Relaxed structures: monolayer SnS2 on Au(110)

The learned potential PET-MAD placed the sheet on the contact. DFT then relaxed the sheet and the contact's outer planes.

The sheet on a slab of the contact (Au48S16Sn8), relaxed in r2SCAN+rVV10:
72
Lattice="-1.8276 9.4965 0 -9.138 -3.1655 0 0 0 26.7347" pbc="T T F"
Au -6.854 -2.374 7.043
Au -2.284 -0.791 7.043
Au -6.168 0.396 7.043
Au -1.599 1.978 7.043
Au -5.483 3.166 7.043
Au -9.367 4.353 7.043
Au -0.914 4.748 7.043
Au -4.798 5.935 7.043
Au -4.569 -1.583 8.383
Au -8.453 -0.396 8.383
Au 0 0 8.383
Au -3.884 1.187 8.383
Au -7.767 2.374 8.383
Au -3.198 3.957 8.383
Au -7.082 5.144 8.383
Au -2.513 6.727 8.383
Au -6.853 -2.374 9.935
Au -2.284 -0.791 9.935
Au -6.168 0.396 9.935
Au -1.599 1.978 9.935
Au -5.483 3.166 9.935
Au -9.367 4.353 9.935
Au -0.914 4.748 9.935
Au -4.798 5.935 9.935
Au -4.569 -1.583 11.385
Au -8.453 -0.396 11.385
Au 0 0 11.385
Au -3.884 1.187 11.385
Au -7.767 2.374 11.385
Au -3.198 3.957 11.385
Au -7.082 5.144 11.385
Au -2.513 6.727 11.385
Au -2.322 -0.749 12.899
Au -6.158 0.342 12.885
Au -10.057 1.63 12.902
Au -1.609 2.038 12.887
Au -5.465 3.173 12.889
Au -4.823 5.966 12.891
Au -8.656 7.066 12.925
Au -9.359 4.352 12.954
Au -3.892 1.224 14.23
Au -7.733 2.328 14.247
Au -8.442 -0.414 14.255
Au -0.028 0.033 14.284
Au -3.208 4.047 14.282
Au -7.063 5.096 14.338
Au -2.566 6.818 14.277
Au -6.387 7.898 14.342
S -5.871 -1.835 16.523
S -7.734 1.327 16.523
S -0.401 1.273 16.493
S -9.569 4.45 16.547
S -5.93 4.49 16.546
S -2.289 4.454 16.55
S -4.065 7.599 16.52
S -4.06 1.321 16.602
Sn -9.56 6.554 18.048
Sn -9.575 0.248 18.101
Sn -5.902 0.24 18.065
Sn -2.228 0.223 18.062
Sn -7.753 3.432 18.084
Sn -4.075 3.437 18.146
Sn -5.901 6.578 18.07
Sn -2.255 6.598 18.09
S -7.711 -0.82 19.512
S -4.066 -0.798 19.52
S -5.934 2.345 19.54
S -7.732 5.542 19.536
S -2.237 8.706 19.546
S -2.257 2.324 19.554
S -9.579 2.359 19.552
S -4.089 5.556 19.574

The sheet on a slab of the contact (Au56S16Sn8), relaxed in r2SCAN+rVV10:
80
Lattice="-1.8276 9.4965 0 -9.138 -3.1655 0 0 0 28.2551" pbc="T T F"
Au -4.569 -1.583 7.034
Au -8.453 -0.396 7.034
Au 0 0 7.034
Au -3.884 1.187 7.034
Au -7.767 2.374 7.034
Au -3.198 3.957 7.034
Au -7.082 5.144 7.034
Au -2.513 6.727 7.034
Au -6.854 -2.374 8.363
Au -2.284 -0.791 8.363
Au -6.168 0.396 8.363
Au -1.599 1.978 8.363
Au -5.483 3.166 8.363
Au -9.367 4.353 8.363
Au -0.914 4.748 8.363
Au -4.798 5.935 8.363
Au -4.569 -1.583 9.945
Au -8.453 -0.396 9.945
Au 0 0 9.945
Au -3.884 1.187 9.945
Au -7.767 2.374 9.945
Au -3.198 3.957 9.945
Au -7.082 5.144 9.945
Au -2.513 6.727 9.945
Au -6.853 -2.374 11.385
Au -2.284 -0.791 11.385
Au -6.168 0.396 11.385
Au -1.599 1.978 11.385
Au -5.483 3.166 11.385
Au -9.367 4.353 11.385
Au -0.914 4.748 11.385
Au -4.798 5.935 11.385
Au -4.569 -1.583 12.906
Au -8.453 -0.396 12.906
Au 0 0 12.906
Au -3.884 1.187 12.906
Au -7.767 2.374 12.906
Au -3.198 3.957 12.906
Au -7.082 5.144 12.906
Au -2.513 6.727 12.906
Au -6.869 -2.325 14.396
Au -2.28 -0.768 14.419
Au -6.214 0.433 14.403
Au -1.57 1.951 14.429
Au -5.483 3.216 14.384
Au -9.354 4.36 14.375
Au -0.906 4.7 14.381
Au -4.801 5.981 14.382
Au -4.591 -1.475 15.801
Au -3.921 1.244 15.807
Au -7.769 2.413 15.762
Au -3.185 3.953 15.816
Au -7.095 5.237 15.782
Au -10.951 6.291 15.833
Au -2.486 6.705 15.765
Au -8.442 -0.402 15.922
S -6.439 -0.722 18.042
S -2.793 -0.723 18.043
S -4.602 2.441 18.024
S -0.912 2.491 18.026
S -2.775 5.632 18.025
S -8.241 2.499 18.116
S -6.457 5.616 18.104
S -10.079 5.658 18.087
Sn -8.258 -1.746 19.602
Sn -6.413 1.387 19.578
Sn -2.772 1.396 19.558
Sn -4.61 4.568 19.63
Sn -0.947 4.562 19.571
Sn -6.438 7.769 19.626
Sn -2.796 7.757 19.602
Sn -8.251 4.596 19.684
S -8.248 0.378 21.042
S -2.748 3.515 21.035
S -4.589 0.389 21.065
S -0.953 0.372 21.055
S -10.106 3.497 21.054
S -6.422 3.487 21.079
S -8.28 6.715 21.103
S -4.626 6.673 21.074
